Relaxed structures from a DFT study of OH adsorbed on fluorinated α-Al2O3(0001), with 15.3 bridging F per nm²

They can include metastable forms and reference structures, such as a clean host or a free molecule. Learned potentials proposed many of the starting structures, and made any amorphous part.

A slab (Al42F42HO43, net moment 1 μB), relaxed in r2SCAN+rVV10 with the first 28 atoms held:
128
Lattice="12.5758 0 0 -6.2879 10.891 0 0 0 23" pbc="T T F"
F 10.91 0.639 5
F 1.387 1.123 5.001
F 3.873 1.349 5.001
F 6.419 2.195 5.001
F 9.472 2.679 5
F -0.618 2.905 5
F 1.928 3.751 5
F 4.981 4.235 5
F 7.466 4.461 5
F -2.563 5.307 5
F 0.489 5.791 5
F 2.975 6.017 5
F 5.521 6.863 5
F -4.002 7.347 5
F -1.516 7.573 5
F 1.03 8.419 5.001
F 4.082 8.903 5
F 6.568 9.129 5
F -3.462 9.975 5
F -0.409 10.459 5
F 2.077 10.684 5
Al 5.391 1.038 5.824
Al 0.899 2.593 5.824
Al 8.984 4.149 5.824
Al 4.492 5.705 5.824
Al 0.001 7.261 5.824
Al -4.49 8.817 5.824
Al 3.594 10.373 5.824
Al 0.902 9.856 6.149
Al 2.691 0.52 6.151
Al 10.786 2.085 6.159
Al 6.284 3.631 6.15
Al 1.785 5.179 6.156
Al -2.677 6.739 6.155
Al 5.39 8.3 6.152
O -0.205 1.611 7.041
O 4.278 0.081 7.068
O 6.776 0.558 7.067
O 9.606 0.925 7.068
O 2.29 2.108 7.065
O 5.112 2.482 7.071
O 7.863 3.185 7.065
O 10.361 3.673 7.075
O 0.622 4.034 7.068
O 3.381 4.745 7.071
O 5.879 5.223 7.069
O 8.693 5.598 7.061
O -1.103 6.306 7.07
O 1.401 6.793 7.055
O 4.218 7.147 7.071
O 6.973 7.855 7.07
O -3.103 8.335 7.071
O -0.278 8.716 7.065
O 2.484 9.415 7.066
O 4.98 9.888 7.071
O -4.767 10.254 7.069
Al -0.001 0.002 7.881
Al 8.087 1.548 7.872
Al 3.584 3.111 7.88
Al 7.175 6.229 7.887
Al 2.701 7.79 7.884
Al -1.803 9.345 7.879
Al -0.884 4.659 8.024
Al 5.386 1.044 8.428
Al 0.879 2.589 8.41
Al 8.964 4.121 8.398
Al 4.481 5.706 8.429
Al -0.005 7.293 8.397
Al -4.495 8.82 8.428
Al 3.605 10.382 8.434
O -2.355 5.236 9.125
O 8.36 0.11 9.239
O 1.114 0.958 9.237
O 3.867 1.675 9.249
O 9.189 2.524 9.245
O -0.629 3.189 9.176
O 2.188 3.589 9.25
O 7.461 4.776 9.245
O 0.277 5.671 9.151
O 2.96 6.334 9.249
O -1.511 7.903 9.246
O 1.306 8.274 9.238
O 3.806 8.74 9.248
O 6.562 9.446 9.249
O -3.187 9.82 9.245
O -0.688 10.304 9.247
O 11.189 0.495 9.251
O 6.696 2.04 9.253
O 4.7 4.079 9.251
O 5.798 6.702 9.251
O 8.301 7.184 9.251
Al 1.731 5.169 10.142
Al -2.652 6.731 10.14
Al 2.683 0.525 10.165
Al 10.817 2.185 10.155
Al 6.286 3.631 10.161
Al 5.389 8.302 10.172
Al 0.896 9.851 10.163
Al 12.556 0.023 10.473
Al 8.099 1.537 10.459
Al 3.584 3.123 10.479
Al 7.205 6.225 10.476
Al 2.683 7.765 10.475
Al -1.803 9.344 10.477
F 7.067 0.4 11.314
F 9.611 1.254 11.302
F -0.472 1.511 11.312
F 2.564 1.964 11.32
F 5.108 2.816 11.318
F 7.63 3.016 11.325
F 3.067 4.585 11.307
F 6.194 5.063 11.327
F 8.742 5.888 11.308
F -1.32 6.215 11.345
F 1.624 6.613 11.304
F 4.2 7.463 11.316
F 6.705 7.682 11.322
F -2.821 8.167 11.303
F -0.29 9.029 11.317
F 2.2 9.232 11.317
F 5.261 9.742 11.319
F -4.791 10.593 11.314
F -2.296 10.804 11.319
O -2.042 3.579 11.433
F 0.609 4.328 11.387
H 9.662 3.556 11.847
Al -0.896 4.726 12.098
F -0.869 4.851 13.723

A slab (Al42F42HO43, net moment 1 μB), relaxed in r2SCAN+rVV10 with the first 28 atoms held:
128
Lattice="12.5758 0 0 -6.2879 10.891 0 0 0 23" pbc="T T F"
F 10.91 0.639 5
F 1.387 1.123 5.001
F 3.873 1.349 5.001
F 6.419 2.195 5.001
F 9.472 2.679 5
F -0.618 2.905 5
F 1.928 3.751 5
F 4.981 4.235 5
F 7.466 4.461 5
F -2.563 5.307 5
F 0.489 5.791 5
F 2.975 6.017 5
F 5.521 6.863 5
F -4.002 7.347 5
F -1.516 7.573 5
F 1.03 8.419 5.001
F 4.082 8.903 5
F 6.568 9.129 5
F -3.462 9.975 5
F -0.409 10.459 5
F 2.077 10.684 5
Al 5.391 1.038 5.824
Al 0.899 2.593 5.824
Al 8.984 4.149 5.824
Al 4.492 5.705 5.824
Al 0.001 7.261 5.824
Al -4.49 8.817 5.824
Al 3.594 10.373 5.824
Al 2.696 0.517 6.151
Al 10.78 2.088 6.157
Al 6.287 3.632 6.151
Al 1.786 5.179 6.157
Al -2.682 6.736 6.157
Al 5.39 8.299 6.152
Al 0.901 9.855 6.151
O 4.28 0.078 7.069
O 6.778 0.556 7.069
O 9.606 0.926 7.071
O -0.206 1.612 7.051
O 2.294 2.107 7.066
O 5.115 2.48 7.069
O 7.865 3.184 7.066
O 10.364 3.671 7.069
O 0.623 4.029 7.069
O 3.38 4.744 7.071
O 5.876 5.223 7.068
O 8.687 5.598 7.05
O -1.103 6.305 7.069
O 1.403 6.793 7.052
O 4.217 7.148 7.07
O 6.973 7.857 7.07
O -3.102 8.334 7.071
O -0.276 8.713 7.066
O 2.484 9.416 7.068
O 4.981 9.889 7.07
O -4.765 10.256 7.068
Al 8.085 1.553 7.88
Al 3.598 3.113 7.881
Al 7.178 6.226 7.883
Al 2.702 7.787 7.885
Al -1.799 9.339 7.88
Al -6.284 10.883 7.884
Al -0.898 4.667 8.018
Al 5.391 1.038 8.43
Al 0.914 2.585 8.402
Al 8.969 4.141 8.402
Al 4.485 5.707 8.43
Al 0 7.281 8.401
Al -4.489 8.811 8.43
Al 3.6 10.379 8.43
O -0.634 3.154 9.145
O -2.342 5.202 9.142
O 0.287 5.653 9.144
O 8.368 0.119 9.249
O 11.191 0.491 9.25
O 1.121 0.955 9.239
O 3.871 1.67 9.25
O 6.698 2.038 9.25
O 4.699 4.075 9.249
O 7.455 4.778 9.239
O 2.964 6.335 9.25
O 5.798 6.706 9.248
O 8.304 7.179 9.249
O 1.309 8.272 9.239
O 3.808 8.742 9.249
O 6.566 9.447 9.249
O -3.182 9.811 9.249
O -0.685 10.297 9.25
O 9.196 2.534 9.251
O 2.193 3.585 9.252
O -1.505 7.887 9.251
Al 10.802 2.144 10.138
Al 1.732 5.17 10.141
Al -2.647 6.692 10.135
Al 2.696 0.516 10.166
Al 6.286 3.632 10.166
Al 5.39 8.299 10.171
Al 0.902 9.857 10.166
Al -0.008 0.02 10.475
Al 8.1 1.561 10.478
Al 3.584 3.121 10.48
Al 7.206 6.223 10.474
Al 2.684 7.764 10.476
Al -1.799 9.323 10.478
F 7.077 0.403 11.321
F 9.626 1.285 11.309
F -0.475 1.515 11.303
F 2.569 1.956 11.32
F 5.1 2.815 11.321
F 7.598 3.023 11.321
F 3.066 4.584 11.307
F 6.177 5.073 11.32
F 8.735 5.881 11.306
F 1.623 6.611 11.304
F 4.201 7.466 11.319
F 6.706 7.684 11.319
F -2.804 8.14 11.307
F -0.282 9.026 11.32
F 2.205 9.232 11.319
F 5.265 9.745 11.319
F -4.785 10.591 11.319
F -2.291 10.787 11.321
F -1.955 3.552 11.37
F 0.609 4.312 11.374
F -1.341 6.148 11.367
Al -0.891 4.672 12.128
O -0.776 4.655 13.787
H -1.423 4.86 14.456

A slab (Al42F42HO43, net moment 1 μB), relaxed in r2SCAN+rVV10 with the first 28 atoms held:
128
Lattice="12.5758 0 0 -6.2879 10.891 0 0 0 23" pbc="T T F"
F 10.91 0.639 5
F 1.387 1.123 5.001
F 3.873 1.349 5.001
F 6.419 2.195 5.001
F 9.472 2.679 5
F -0.618 2.905 5
F 1.928 3.751 5
F 4.981 4.235 5
F 7.466 4.461 5
F -2.563 5.307 5
F 0.489 5.791 5
F 2.975 6.017 5
F 5.521 6.863 5
F -4.002 7.347 5
F -1.516 7.573 5
F 1.03 8.419 5.001
F 4.082 8.903 5
F 6.568 9.129 5
F -3.462 9.975 5
F -0.409 10.459 5
F 2.077 10.684 5
Al 5.391 1.038 5.824
Al 0.899 2.593 5.824
Al 8.984 4.149 5.824
Al 4.492 5.705 5.824
Al 0.001 7.261 5.824
Al -4.49 8.817 5.824
Al 3.594 10.373 5.824
Al 2.696 0.519 6.153
Al 10.78 2.075 6.152
Al 6.289 3.631 6.153
Al 1.797 5.186 6.152
Al -2.694 6.742 6.152
Al 5.39 8.298 6.152
Al 0.899 9.854 6.153
O 4.28 0.076 7.066
O 6.778 0.556 7.066
O 9.605 0.924 7.066
O -0.211 1.632 7.066
O 2.287 2.112 7.067
O 5.113 2.48 7.066
O 7.873 3.188 7.066
O 10.372 3.668 7.065
O 0.622 4.035 7.066
O 3.381 4.744 7.066
O 5.88 5.224 7.066
O 8.707 5.592 7.065
O -1.11 6.3 7.066
O 1.389 6.78 7.066
O 4.215 7.148 7.066
O 6.975 7.856 7.066
O -3.103 8.336 7.066
O -0.276 8.704 7.066
O 2.483 9.412 7.066
O 4.981 9.891 7.065
O -4.768 10.259 7.066
Al 0 -0.001 7.877
Al 8.085 1.557 7.882
Al 3.594 3.113 7.882
Al -0.898 4.668 7.881
Al 7.187 6.223 7.882
Al 2.695 7.779 7.881
Al -1.795 9.335 7.881
Al 5.391 1.038 8.425
Al 0.899 2.594 8.426
Al 8.983 4.149 8.425
Al 4.492 5.705 8.426
Al 0.001 7.261 8.426
Al -4.49 8.816 8.424
Al 3.592 10.373 8.425
O 8.361 0.113 9.242
O 11.188 0.483 9.24
O 1.113 0.96 9.245
O 3.871 1.669 9.241
O 6.697 2.039 9.241
O 9.197 2.518 9.241
O -0.621 3.224 9.242
O 2.206 3.594 9.242
O 4.705 4.073 9.242
O 7.463 4.781 9.241
O -2.285 5.149 9.24
O 0.215 5.629 9.241
O 2.973 6.337 9.242
O 5.799 6.707 9.243
O 8.298 7.185 9.24
O -1.52 7.893 9.241
O 1.308 8.262 9.242
O 3.808 8.742 9.241
O 6.565 9.449 9.241
O -3.185 9.818 9.242
O -0.684 10.297 9.242
Al 2.699 0.519 10.158
Al 10.778 2.077 10.163
Al 6.288 3.631 10.164
Al 1.798 5.187 10.164
Al -2.694 6.74 10.16
Al 5.389 8.298 10.159
Al 0.9 9.854 10.165
Al 12.571 0.003 10.469
Al 8.084 1.557 10.478
Al 3.593 3.111 10.478
Al -0.897 4.669 10.478
Al 7.188 6.223 10.479
Al 2.696 7.779 10.478
Al -1.792 9.336 10.477
F 7.056 0.401 11.31
F 9.6 1.243 11.309
F -0.485 1.468 11.31
F 2.562 1.953 11.308
F 5.108 2.797 11.31
F 7.599 3.026 11.31
F -1.927 3.514 11.31
F 0.617 4.354 11.31
F 3.108 4.58 11.311
F 6.156 5.07 11.31
F 8.704 5.91 11.307
F -1.383 6.14 11.306
F 1.667 6.624 11.31
F 4.213 7.467 11.309
F 6.707 7.7 11.308
F -2.832 8.183 11.302
F -0.28 9.02 11.309
F 2.212 9.249 11.31
F 5.264 9.737 11.312
F -4.779 10.569 11.318
F -2.288 10.801 11.311
H -4.425 9.114 13.04
O -3.909 8.624 13.704
